Relaxed structures: amorphous Sn70Ga16Hf14 oxide

A learned potential made each cell by melting and quenching, and DFT then relaxed it at 0 K.

A cell of the glass, with its volume free (Ga6Hf5O67Sn24), relaxed in r2SCAN+rVV10:
102
Lattice="10.8019 0 0 0 10.8019 0 0 0 10.8019" pbc="T T T"
O 5.684 1.008 0.066
Sn 0.762 6.233 0.148
O 7.217 6.866 0.086
O 10.47 2.428 0.185
O 4.76 3.685 0.408
Ga 6.865 10.362 0.487
O 9.967 5.065 0.701
Sn 2.838 3.249 0.764
O 3.311 9.905 0.824
O 8.381 9.277 0.929
O 0.072 10.292 0.931
Sn 5.922 5.362 1.001
O 2.278 5.236 1.127
Hf 9.642 1.166 1.432
O 1.434 7.616 1.4
O 7.588 0.918 1.74
O 5.996 9.097 1.823
O 1.636 2.549 2.091
Sn 1.439 9.491 2.114
O 8.979 3.04 2.351
Sn 7.76 8.093 2.421
O 4.378 1.549 2.464
O 4.66 5.934 2.484
O 7.287 6.042 2.486
Sn 9.127 5.028 2.566
Sn 4.335 10.052 2.586
Sn 2.734 6.559 2.661
O 9.542 7.031 2.822
O 6.165 3.803 2.869
Sn 6.343 1.811 3.017
O 3.145 8.472 3.065
O 2.428 10.784 3.291
O 10.073 0.884 3.432
Sn 2.684 1.935 3.656
O 1.068 5.909 3.683
O 0.236 9.08 3.774
O 5.713 0.004 3.881
O 3.315 3.848 4.084
O 8.026 9.159 4.134
Ga 9.341 2.567 4.16
Sn 5.064 4.82 4.218
O 9.672 4.406 4.446
O 7.577 1.963 4.561
O 3.366 6.261 4.636
Sn 10.5 7.287 4.588
O 1.204 2.814 4.729
Hf 9.823 10.399 5.018
O 3.434 1.006 5.413
Hf 1.837 4.828 5.379
Sn 6.446 9.95 5.532
O 8.733 6.52 5.595
O 4.404 9.175 5.591
O 5.754 6.059 5.676
O 5.35 3.527 5.848
O 0.879 0.081 5.936
O 9.621 1.787 5.929
O 0.621 6.369 6.133
O 10.068 8.666 6.129
Sn 4.094 7.254 6.232
Sn 2.698 10.094 6.34
O 8.231 10.621 6.275
Ga 7.698 1.802 6.52
Sn 0.715 2.03 6.482
O 6.005 0.873 6.573
O 7.863 3.864 6.582
Sn 9.548 4.979 6.697
O 2.25 8.203 6.716
O 6.564 8.396 6.744
Sn 4.428 2.068 6.804
O 0.46 4.018 6.798
Ga 6.343 4.845 7.046
O 3.11 5.41 6.953
Sn 8.45 7.903 7.115
O 2.532 2.591 7.275
Ga 0.765 7.565 7.814
O 9.783 6.582 8.064
O 7.23 6.185 8.242
O 4.509 7.225 8.166
O 3.034 10.674 8.203
O 0.308 1.634 8.425
O 7.591 2.098 8.531
O 5.248 4.228 8.47
O 0.274 9.135 8.699
O 4.647 1.763 8.751
O 9.467 4.218 8.813
Hf 3.545 5.454 8.939
O 8.083 8.666 8.948
Ga 2.002 2.189 9.017
O 1.71 6.523 9.195
Sn 9.436 2.266 9.346
Sn 6.127 7.668 9.312
O 2.336 3.915 9.693
Hf 6.047 2.755 9.794
Sn 4.06 0.028 9.939
Sn 8.652 5.751 9.872
O 5.665 9.518 9.884
Sn 9.714 9.308 10.107
O 8.887 0.43 10.252
O 4.761 6.328 10.397
O 2.683 1.448 10.525
O 9.933 7.32 10.546
O 7.285 4.229 10.683

A cell of the glass, with its volume free (Ga4Hf5O64Sn24), relaxed in r2SCAN+rVV10:
97
Lattice="10.5632 0 0 0 10.5632 0 0 0 10.5632" pbc="T T T"
O 6.283 0.592 0.08
O 3.666 1.622 0.096
Sn 8.706 2.86 0.24
O 4.503 4.126 0.15
O 6.267 6.259 0.226
Sn 0.108 8.526 0.198
O 9.522 6.808 0.511
Sn 2.867 3.22 1.044
Hf 0.388 5.351 0.951
O 1.406 7.286 1.162
O 4.432 7.584 1.234
O 7.247 8.677 1.171
O 2.773 9.837 1.382
O 10.268 3.46 1.477
O 7.941 4.402 1.471
Sn 5.93 4.603 1.459
O 1.607 1.658 1.633
O 9.979 9.63 1.645
O 5.947 2.601 1.67
O 8.644 1.462 1.76
O 2.13 4.808 2.05
Sn 2.786 8.067 2.386
Sn 6.05 7.716 2.552
Sn 8.263 10.168 2.561
Sn 10.412 1.822 2.705
O 10.251 5.762 2.849
Ga 2.548 0.572 2.855
O 4.963 5.545 3.036
O 3.722 3.065 3.108
O 7.394 6.355 3.218
Sn 8.634 4.676 3.378
Sn 5.505 2.025 3.547
O 4.248 0.432 3.551
O 4.45 8.331 3.599
O 7.299 8.883 3.745
Sn 3.076 4.877 3.846
O 2.029 9.473 3.818
O 9.683 0.247 3.895
O 2.286 6.791 3.902
O 6.843 3.739 4.021
O 7.079 0.905 4.066
O 9.629 3.085 4.114
O 1.299 1.513 4.155
Sn 0.391 6.433 4.648
O 10.044 8.26 4.645
O 1.31 4.593 4.781
Ga 8.163 7.58 4.807
Sn 6.038 5.172 5.072
Sn 3.983 9.563 5.105
O 8.945 5.779 5.16
Hf 0.536 10.13 5.172
O 6.152 7.097 5.317
Sn 0.48 2.945 5.58
O 4.144 4.868 5.604
O 5.162 1.98 5.666
O 2.62 0.184 5.959
Hf 7.083 1.114 6.203
O 5.699 9.791 6.175
O 10.524 1.188 6.358
O 3.673 8.062 6.517
O 8.063 2.744 6.645
O 0.716 6.834 6.6
O 8.013 8.108 6.619
O 2.175 2.995 6.712
Sn 3.633 1.653 6.985
O 6.4 4.81 7.029
O 10.268 4.112 7.092
Sn 5.896 7.985 7.09
O 0.289 9.38 7.122
O 8.358 0.019 7.39
Ga 4.43 4.851 7.572
Sn 9.708 7.741 7.631
Hf 8.25 4.252 7.905
Sn 2.31 7.372 7.856
O 2.612 5.389 8
O 6.174 1.225 8.085
Hf 10.341 0.529 8.284
O 4.301 3.131 8.267
O 4.942 6.55 8.289
O 3.773 0.255 8.37
Sn 1.198 3.863 8.434
O 8.416 6.328 8.481
O 1.051 1.923 8.846
O 0.629 7.365 9.06
O 6.324 8.539 9.079
Sn 7.351 10.466 9.156
O 3.246 8.349 9.445
O 8.977 8.922 9.397
O 8.935 1.224 9.606
O 7.138 3.444 9.571
O 9.7 4.158 9.563
O 0.936 10.063 9.739
Sn 5.427 2.245 9.781
Ga 4.798 7.395 9.981
Sn 2.875 10.394 10.024
Sn 7.834 7.328 10.195
O 1.724 4.305 10.289

A cell of the glass, with its volume free (Ga6Hf5O67Sn24), relaxed in r2SCAN+rVV10:
102
Lattice="10.8651 0 0 0 10.8651 0 0 0 10.8651" pbc="T T T"
O 0.85 0.591 0.441
O 0.9 6.814 0.5
O 10.196 2.817 0.791
O 3.651 6.901 0.872
Sn 1.35 2.619 0.98
O 5.527 3.027 1.034
Sn 8.119 10.246 0.963
O 6.906 0.913 1.212
Sn 6.962 4.532 1.26
Sn 2.172 10.476 1.523
Hf 10.128 6.234 1.704
Sn 4.885 8.202 1.652
Sn 4.918 1.178 1.794
O 2.933 1.501 1.792
Ga 2.292 6.231 1.849
O 6.768 9.045 1.908
O 8.048 6.088 2.031
O 9.595 0.059 2.091
O 1.808 4.405 2.06
O 4.09 10.037 2.09
O 9.497 8.148 2.176
O 8.131 3.34 2.382
Ga 9.536 2.014 2.486
O 0.529 2.211 2.918
O 0.899 7.009 2.928
Sn 7.61 7.712 3.143
O 1.403 9.753 3.143
O 5.958 4.584 3.192
O 10.322 4.899 3.337
O 5.633 7.264 3.336
O 3.27 6.461 3.535
Sn 10.289 9.48 3.467
O 5.29 1.737 3.664
Sn 1.239 3.793 3.941
O 8.345 1.508 3.958
Sn 6.954 2.978 4.001
O 8.309 9.395 4.149
Hf 4.841 5.601 4.535
O 3.173 3.892 4.665
O 8.474 6.872 4.715
Sn 1.867 7.355 4.679
O 10.478 0.179 4.83
O 2.509 1.117 4.805
Sn 9.678 5.226 5.206
O 0.359 8.624 5.167
Sn 4.092 2.179 5.29
Hf 8.446 0.117 5.42
O 10.79 3.409 5.443
O 8.129 3.935 5.413
Sn 1.493 10.42 5.475
O 0.899 5.766 5.597
O 2.946 8.936 5.558
O 5.713 3.407 5.688
O 6.543 0.701 5.764
O 6.024 6.335 5.922
O 3.357 6.384 6.06
O 5.963 8.879 6.381
Sn 7.595 7.493 6.509
O 8.933 1.542 6.808
O 9.211 6.132 6.892
O 8.715 9.385 6.859
Sn 4.204 7.989 7.014
Hf 10.848 2.199 7.107
O 0.922 0.387 7.206
O 4.178 1.558 7.193
Sn 7.51 3.08 7.154
O 1.667 3.405 7.436
Sn 1.883 5.518 7.425
Sn 5.713 10.846 7.373
O 4.127 9.768 8.035
O 2.426 7.494 8.147
O 9.416 3.586 8.221
O 7.085 4.765 8.174
O 6.766 1.584 8.315
O 3.531 4.819 8.302
O 5.262 7.124 8.535
O 7.942 7.362 8.56
Sn 3.136 2.677 8.747
O 0.325 6.085 8.675
Sn 8.832 9.69 8.837
O 6.784 9.879 8.79
Hf 9.091 5.526 8.864
O 10.859 1.735 9.087
Sn 5.327 5.197 9.085
O -0.001 9.373 9.225
O 2.697 0.753 9.307
O 5.009 3.217 9.342
Ga 0.956 0.187 9.399
Ga 6.513 8.129 9.617
Sn 1.21 7.743 9.685
Ga 3.907 10.121 9.84
O 8.739 0.494 10.099
Ga 9.42 2.364 10.052
Sn 6.335 1.987 10.259
O 2.173 3.446 10.301
O 7.817 3.309 10.435
O 4.833 0.693 10.618
O 8.264 8.732 10.552
O 5.161 8.858 10.637
O 2.357 9.303 10.63
O 9.439 5.626 10.778
O 6.21 5.829 10.771

A cell of the glass, with its volume free (Ga6Hf5O67Sn24), relaxed in r2SCAN+rVV10:
102
Lattice="10.9193 0 0 0 10.9193 0 0 0 10.9193" pbc="T T T"
Sn 8.651 6.569 0.204
Sn 5.69 4.531 0.347
O 0.257 2.819 0.436
O 7.041 2.848 0.389
Sn 8.509 10.215 0.538
Ga 9.228 2.848 0.564
Sn 2.335 5.774 0.971
O 1.59 7.658 0.989
O 1.728 0.816 1.149
O 9.457 0.937 1.254
O 3.088 3.748 1.329
O 4.291 9.461 1.534
Hf 4.851 0.341 1.841
Hf 2.339 9.623 1.83
O 6.812 0.547 2.019
Sn 1.427 2.655 2.066
O 0.821 4.876 2.106
O 8.753 6.735 2.102
O 8.714 3.443 2.338
O 5.938 4.425 2.255
O 8.844 9.551 2.45
O 3.488 6.038 2.65
Sn 6.984 2.434 2.755
O 0.624 10.054 2.881
O 3.182 0.326 3.044
Sn 4.113 4.115 3.078
Sn 9.894 0.25 3.218
O 4.966 2.156 3.159
O 0.011 1.98 3.388
Hf 8.81 7.907 3.666
O 2.547 3.034 3.797
Sn 0.408 5.711 3.831
O 10.888 7.615 3.847
O 2.788 8.57 3.77
O 8.443 1.376 4.063
O 6.937 8.064 4.246
Sn 9.281 3.243 4.327
O 9.323 5.608 4.404
Ga 3.424 6.768 4.402
O 7.146 3.514 4.507
Ga 0.919 9.13 4.487
Hf 3.34 1.401 4.737
O 4.579 5.03 4.793
O 0.205 3.951 4.877
O 1.988 5.724 5.014
O 10.003 9.825 4.962
O 4.763 10.815 5.223
O 1.964 10.791 5.332
O 4.496 7.635 5.742
Sn 3.46 9.364 5.793
O 1.766 8.228 5.939
O 5.068 2.283 5.953
Sn 5.87 4.119 5.975
Sn 6.542 7.761 6.127
O 8.813 7.773 6.126
O 7.104 5.713 6.217
O 9.04 3.58 6.34
O 2.178 2.167 6.356
Sn 9.154 5.726 6.42
Sn 1.34 3.995 6.49
Sn 6.112 0.624 6.598
O 8.105 0.632 6.725
O 6.222 9.566 7.01
Sn 9.54 9.732 6.965
Ga 1.545 0.591 7.228
O 0.182 5.821 7.199
O 10.587 0.602 7.264
O 2.841 4.892 7.311
Ga 1.227 7.383 7.403
O 2.943 10.187 7.579
Hf 9.163 2.109 7.782
O 5.379 4.829 7.877
O 0.173 8.811 8.033
O 0.115 3.369 8.086
O 6.58 7.363 8.129
O 5.112 0.818 8.343
O 7.271 2.616 8.336
O 8.786 5.399 8.365
Ga 6.939 5.61 8.49
O 8.568 9.466 8.601
O 2.133 7.231 8.961
O 1.86 1.01 9.094
Sn 3.569 4.928 9.066
Sn 6.69 9.143 9.102
Sn 10.719 4.947 9.328
Sn 3.615 10.649 9.442
O 4.824 9.109 9.608
Sn 6.136 1.79 9.785
O 9.546 1.769 9.753
O 4.751 3.415 9.913
Sn 0.826 8.403 10.03
O 1.705 4.879 10.1
O 10.379 6.875 10.103
O 7.105 0.021 10.211
O 6.927 5.778 10.381
Sn 0.413 0.926 10.519
O 2.204 9.76 10.604
O 10.479 9.938 10.706
O 9.38 4.626 10.801
O 4.144 5.86 10.763
O 4.529 0.952 10.886
O 7.751 8.403 10.86

A cell of the glass, with its volume free (Ga6Hf5O67Sn24), relaxed in r2SCAN+rVV10:
102
Lattice="10.8827 0 0 0 10.8827 0 0 0 10.8827" pbc="T T T"
O 6.977 7.629 0.005
O 7.697 10.114 0.039
O 2.33 10.878 0.129
Hf 6.748 1.063 0.254
O 10.533 4.97 0.362
Sn 6.564 5.772 0.528
O 10.72 9.746 0.482
O 1.684 7.201 0.598
O 8.307 2.212 0.677
O 4.64 1.736 0.756
Sn 1.553 5.117 0.824
Ga 8.482 8.547 0.823
O 5.33 10.083 0.942
Sn 0.4 0.677 1.266
O 3.368 4.695 1.516
O 8.129 5.048 1.499
Ga 0.475 8.292 1.539
Sn 3.631 0.269 1.672
O 5.748 4.159 1.68
O 5.321 6.74 1.835
O 9.774 7.39 1.842
Sn 7.482 3.144 2.225
O 6.633 1.279 2.356
O 7.504 8.629 2.434
Sn 5.45 8.651 2.444
O 3.483 9.244 2.424
O 1.954 1.192 2.458
O 0.633 4.72 2.586
O 10.044 0.745 2.768
Hf 9.621 5.578 2.803
O 0.944 9.045 3.091
Hf 4.333 5.576 3.213
O 4.146 0.928 3.595
O 2.461 6.346 3.637
O 8.752 3.693 3.668
O 8.187 6.466 3.979
O 4.547 7.61 4.11
Sn 2.5 8.354 4.081
O 6.022 9.728 4.062
Ga 8.079 8.387 4.189
Sn 6.075 0.811 4.288
O 3.427 3.955 4.279
Sn 2.42 1.485 4.532
Sn 1.448 4.688 4.456
O 8.063 0.922 4.649
O 6.22 2.764 4.64
Sn 10.021 0.23 4.685
O 0.98 2.795 4.713
O 10.615 5.89 4.691
O 5.571 5.254 4.865
O 9.493 9.241 4.874
Ga 8.312 2.686 5.245
O 1.116 0.094 5.343
O 3.341 9.723 5.375
Sn 7.306 5.857 5.685
O 6.951 7.891 5.666
Sn 4.751 3.619 5.843
Sn 5.228 8.901 5.809
O 1.33 8.119 5.9
O 9.761 1.755 6.172
O 3.641 1.926 6.157
O 5.718 10.854 6.305
O 7.936 4.041 6.406
O 1.531 5.305 6.37
Hf 10.863 6.71 6.567
O 8.866 6.353 6.861
Sn 1.955 9.733 6.936
O 4.118 7.843 7.041
O 5.941 2.684 7.313
O 3.896 4.61 7.43
O 6.341 5.665 7.565
O 9.96 8.391 7.633
Sn 4.836 1.063 7.775
O 0.697 0.128 8.1
Sn 10.173 1.717 8.124
O 1.138 2.663 8.094
O 3.234 10.756 8.123
Sn 1.955 4.529 8.19
Sn 4.622 6.437 8.33
O 6.632 8.382 8.297
Sn 7.144 3.9 8.402
O 0.095 5.532 8.398
Sn 8.313 7.395 8.476
O 9.073 3.254 8.806
O 1.419 8.788 8.837
O 9.127 0.227 8.901
O 2.693 6.291 8.939
O 3.767 2.253 9.14
Sn 10.406 9.595 9.223
O 5.846 0.254 9.327
Sn 2.08 1.193 9.359
O 8.056 5.53 9.53
Ga 9.808 4.781 9.634
O 4.352 8.061 9.849
Ga 2.519 7.846 9.925
O 6.291 2.973 10.014
O 5.185 5.322 10.016
Sn 5.99 9.237 9.989
O 9.386 8.034 10.077
O 2.348 3.998 10.199
O 0.373 1.68 10.428
Hf 4.36 3.515 10.804
